Relaxed structures: P4/nmm BiOCl(001) on R-3m RbYS2(11-20)

7 cells of BiOCl(001) on 2 of RbYS2(11-20), with [210] along [2-201]; the film is strained by +2.8% and −2.1% in the plane and −0.1% along its normal. The learned potential PET-MAD placed the film on the substrate, for up to three pairs of terminations. DFT then relaxed up to 6 Å on each side of the interface, with the rest of the substrate held and the rest of the film rigid, and the same atoms of each slab alone.

The interface (42 Bi, 42 Cl, 42 O, 18 Rb, 36 S and 18 Y atoms), relaxed in r2SCAN+rVV10:
198
Lattice="-4.6736 7.6166 0 -9.3473 -7.6166 0 0 0 53.76" pbc="T T F"
Rb -9.347 -7.615 7.347
Rb -7.01 0.002 7.347
S -6.831 -5.211 7.627
S -9.522 -2.399 7.628
S -4.494 2.405 7.627
S -7.185 5.217 7.628
Y -11.682 -3.805 8.042
Y -4.672 -3.805 8.042
Y -8.178 -3.806 9.546
Y -5.841 3.811 9.546
Rb -10.514 0.002 9.593
Rb -3.504 0.002 9.593
S -10.463 -5.363 9.73
S -5.893 -2.249 9.73
S -8.126 2.254 9.73
S -3.556 5.367 9.73
S -7.001 -5.258 11.702
S -9.355 -2.358 11.703
Rb -14.017 -0.001 11.74
Rb -7.007 -0.001 11.74
S -4.664 2.359 11.702
S -7.018 5.258 11.703
Y -4.673 -3.807 11.783
Y -2.336 3.81 11.783
S -10.516 -5.285 13.74
Y -8.179 -3.808 13.74
S -5.842 -2.332 13.74
Rb -10.516 0 13.74
Rb -3.505 0 13.74
S -8.179 2.332 13.74
Y -5.842 3.808 13.74
S -3.505 5.285 13.74
S -7.011 -5.285 15.764
Y -4.674 -3.808 15.764
S -9.347 -2.332 15.764
Rb -7.011 0 15.764
Rb 0 0 15.764
S -4.674 2.332 15.764
Y -2.337 3.808 15.764
S -7.01 5.285 15.764
S -10.516 -5.285 17.787
Y -8.179 -3.808 17.787
S -5.842 -2.332 17.787
Rb -10.516 0 17.787
Rb -3.505 0 17.787
S -8.179 2.332 17.787
Y -5.842 3.808 17.787
S -3.505 5.285 17.787
Y -4.671 -3.807 19.75
Rb -9.346 -7.616 19.802
S -7.026 -5.228 19.843
S -9.369 -2.314 19.808
Rb -7.01 0.002 19.779
S -4.651 2.317 19.816
Y -2.337 3.809 19.771
S -6.991 5.23 19.848
S -10.455 -5.31 21.835
S -5.827 -2.248 21.803
S -8.187 2.256 21.807
S -3.562 5.314 21.839
Rb -3.374 -0.076 21.941
Rb -10.641 0.082 21.93
Y -8.216 -3.712 21.959
Y -5.799 3.718 21.971
Y -11.675 -3.805 23.62
Y -4.674 -3.805 23.561
S -9.588 -2.25 23.8
S -4.42 2.26 23.819
Rb -7.006 0.003 23.882
S -6.96 -5.044 23.964
S -7.058 5.044 23.988
Rb -9.345 -7.609 24.073
Cl -10.194 -4.912 26.308
Cl -3.887 4.975 26.318
Cl -4.706 -3.771 26.46
Cl -2.738 -0.372 26.514
Cl -11.345 0.429 26.519
Cl -7.922 -1.576 26.583
Cl -6.172 1.651 26.574
Bi -7.368 -4.326 27.768
Bi -10.729 -2.107 27.772
Bi -3.358 2.178 27.763
Bi -6.719 4.398 27.755
Bi -5.382 -1.023 27.889
Bi -0.033 0.034 27.882
Bi -8.702 1.092 27.889
O -9.022 -3.267 29.017
O -3.687 -2.141 29.048
O -12.383 -1.07 29.048
O -1.702 1.138 29.044
O -5.062 3.333 29.011
O -8.389 -5.961 29.074
O -6.358 -2.71 29.076
O -9.712 -0.534 29.129
O -7.042 0.036 29.115
O -4.372 0.604 29.124
O -10.4 2.212 29.051
O -7.726 2.78 29.075
O -2.369 3.84 29.057
O -5.696 6.029 29.072
Bi -10.056 -4.836 30.294
Bi -4.704 -3.773 30.316
Bi -8.054 -1.639 30.326
Bi -2.699 -0.509 30.322
Bi -11.385 0.579 30.326
Bi -6.029 1.71 30.321
Bi -4.032 4.902 30.292
Cl -7.376 -4.318 31.645
Cl -10.715 -2.142 31.645
Cl -5.373 -1.054 31.645
Cl -0.032 0.034 31.645
Cl -8.712 1.122 31.645
Cl -3.37 2.21 31.645
Cl -6.709 4.387 31.645
Cl -10.048 -4.862 33.82
Cl -4.707 -3.774 33.82
Cl -8.045 -1.598 33.82
Cl -2.704 -0.51 33.82
Cl -11.383 0.578 33.82
Cl -6.042 1.666 33.82
Cl -4.039 4.931 33.82
Bi -7.381 -4.317 35.149
Bi -10.719 -2.14 35.149
Bi -5.378 -1.052 35.149
Bi -0.037 0.036 35.149
Bi -8.717 1.124 35.149
Bi -3.375 2.212 35.149
Bi -6.714 4.388 35.149
O -8.38 -5.951 36.421
O -9.047 -3.23 36.388
O -6.377 -2.687 36.421
O -3.706 -2.142 36.388
O -12.386 -1.054 36.388
O -9.716 -0.51 36.421
O -7.044 0.034 36.388
O -4.375 0.578 36.421
O -1.703 1.122 36.388
O -10.383 2.211 36.388
O -7.713 2.754 36.421
O -5.041 3.299 36.388
O -2.371 3.842 36.421
O -5.71 6.018 36.421
Bi -10.047 -4.861 37.658
Bi -4.706 -3.773 37.658
Bi -8.044 -1.597 37.658
Bi -2.703 -0.509 37.658
Bi -11.382 0.579 37.658
Bi -6.041 1.667 37.658
Bi -4.038 4.931 37.658
Cl -7.376 -4.318 38.986
Cl -10.715 -2.142 38.986
Cl -5.373 -1.054 38.986
Cl -0.032 0.034 38.986
Cl -8.712 1.122 38.986
Cl -3.37 2.21 38.986
Cl -6.709 4.387 38.986
Cl -10.048 -4.862 41.16
Cl -4.707 -3.774 41.16
Cl -8.045 -1.598 41.16
Cl -2.704 -0.51 41.16
Cl -11.383 0.578 41.16
Cl -6.042 1.666 41.16
Cl -4.039 4.931 41.16
Bi -7.387 -4.307 42.494
Bi -10.725 -2.131 42.494
Bi -5.384 -1.043 42.494
Bi -0.042 0.045 42.494
Bi -8.722 1.133 42.494
Bi -3.381 2.221 42.494
Bi -6.719 4.398 42.494
O -9.051 -3.225 43.721
O -3.709 -2.137 43.721
O -12.389 -1.048 43.721
O -7.048 0.04 43.721
O -1.706 1.128 43.721
O -10.386 2.216 43.721
O -5.045 3.304 43.721
O -8.385 -5.943 43.758
O -6.382 -2.679 43.758
O -9.72 -0.502 43.758
O -4.379 0.586 43.758
O -7.717 2.762 43.758
O -2.376 3.85 43.758
O -5.714 6.026 43.758
Bi -10.055 -4.856 44.987
Bi -4.714 -3.768 44.987
Bi -8.052 -1.592 44.987
Bi -2.711 -0.504 44.987
Bi -11.39 0.584 44.987
Bi -6.049 1.672 44.987
Bi -4.046 4.937 44.987
Cl -7.381 -4.31 46.359
Cl -10.719 -2.134 46.359
Cl -5.378 -1.046 46.359
Cl -0.036 0.042 46.359
Cl -8.716 1.13 46.359
Cl -3.375 2.218 46.359
Cl -6.713 4.394 46.359

The strained slab of P4/nmm BiOCl(001) alone (42 Bi, 42 Cl and 42 O atoms), relaxed in r2SCAN+rVV10:
126
Lattice="-4.6736 7.6166 0 -9.3473 -7.6166 0 0 0 33.6" pbc="T T F"
Cl -10.039 -4.857 6.844
Cl -4.698 -3.769 6.844
Cl -8.036 -1.593 6.844
Cl -2.695 -0.505 6.844
Cl -11.375 0.584 6.844
Cl -6.033 1.672 6.844
Cl -4.03 4.936 6.844
Bi -7.375 -4.312 8.215
Bi -10.713 -2.135 8.215
Bi -5.371 -1.047 8.215
Bi -0.03 0.041 8.215
Bi -8.71 1.129 8.215
Bi -3.368 2.217 8.215
Bi -6.707 4.393 8.215
O -9.041 -3.225 9.446
O -3.7 -2.137 9.446
O -12.38 -1.049 9.446
O -7.038 0.039 9.446
O -1.697 1.127 9.446
O -10.377 2.216 9.446
O -5.035 3.304 9.446
O -8.373 -5.945 9.482
O -6.37 -2.68 9.482
O -9.708 -0.504 9.482
O -4.367 0.584 9.482
O -7.705 2.76 9.482
O -2.364 3.848 9.482
O -5.702 6.024 9.482
Bi -10.046 -4.853 10.709
Bi -4.705 -3.764 10.709
Bi -8.043 -1.588 10.709
Bi -2.702 -0.5 10.709
Bi -11.382 0.588 10.709
Bi -6.04 1.676 10.709
Bi -4.037 4.94 10.709
Cl -7.368 -4.318 12.043
Cl -10.707 -2.142 12.043
Cl -5.365 -1.054 12.043
Cl -0.024 0.034 12.043
Cl -8.704 1.122 12.043
Cl -3.362 2.211 12.043
Cl -6.701 4.387 12.043
Cl -10.04 -4.862 14.217
Cl -4.699 -3.774 14.217
Cl -8.037 -1.597 14.217
Cl -2.696 -0.509 14.217
Cl -11.375 0.579 14.217
Cl -6.034 1.667 14.217
Cl -4.031 4.931 14.217
Bi -7.373 -4.316 15.547
Bi -10.711 -2.14 15.547
Bi -5.37 -1.052 15.547
Bi -0.029 0.036 15.547
Bi -8.709 1.124 15.547
Bi -3.367 2.212 15.547
Bi -6.706 4.388 15.547
O -8.372 -5.951 16.819
O -9.039 -3.23 16.785
O -6.369 -2.686 16.819
O -3.698 -2.142 16.785
O -12.378 -1.053 16.785
O -9.708 -0.51 16.819
O -7.036 0.035 16.785
O -4.366 0.578 16.819
O -1.695 1.123 16.785
O -10.375 2.211 16.785
O -7.705 2.754 16.819
O -5.033 3.299 16.785
O -2.364 3.842 16.819
O -5.702 6.018 16.819
Bi -10.039 -4.861 18.055
Bi -4.698 -3.773 18.055
Bi -8.036 -1.597 18.055
Bi -2.695 -0.509 18.055
Bi -11.374 0.579 18.055
Bi -6.033 1.668 18.055
Bi -4.03 4.932 18.055
Cl -7.368 -4.318 19.383
Cl -10.707 -2.142 19.383
Cl -5.365 -1.054 19.383
Cl -0.024 0.034 19.383
Cl -8.704 1.122 19.383
Cl -3.362 2.211 19.383
Cl -6.701 4.387 19.383
Cl -10.04 -4.862 21.558
Cl -4.699 -3.774 21.558
Cl -8.037 -1.597 21.558
Cl -2.696 -0.509 21.558
Cl -11.375 0.579 21.558
Cl -6.034 1.667 21.558
Cl -4.031 4.931 21.558
Bi -7.379 -4.307 22.891
Bi -10.717 -2.131 22.891
Bi -5.376 -1.043 22.891
Bi -0.034 0.045 22.891
Bi -8.714 1.133 22.891
Bi -3.373 2.222 22.891
Bi -6.711 4.398 22.891
O -9.043 -3.224 24.118
O -3.701 -2.136 24.118
O -12.381 -1.048 24.118
O -7.04 0.04 24.118
O -1.698 1.128 24.118
O -10.378 2.216 24.118
O -5.037 3.304 24.118
O -8.377 -5.943 24.155
O -6.374 -2.679 24.155
O -9.712 -0.502 24.155
O -4.371 0.586 24.155
O -7.709 2.762 24.155
O -2.368 3.85 24.155
O -5.706 6.026 24.155
Bi -10.047 -4.856 25.385
Bi -4.706 -3.768 25.385
Bi -8.044 -1.592 25.385
Bi -2.703 -0.504 25.385
Bi -11.383 0.584 25.385
Bi -6.041 1.672 25.385
Bi -4.038 4.937 25.385
Cl -7.373 -4.31 26.756
Cl -10.711 -2.134 26.756
Cl -5.37 -1.046 26.756
Cl -0.028 0.042 26.756
Cl -8.708 1.13 26.756
Cl -3.367 2.218 26.756
Cl -6.705 4.394 26.756
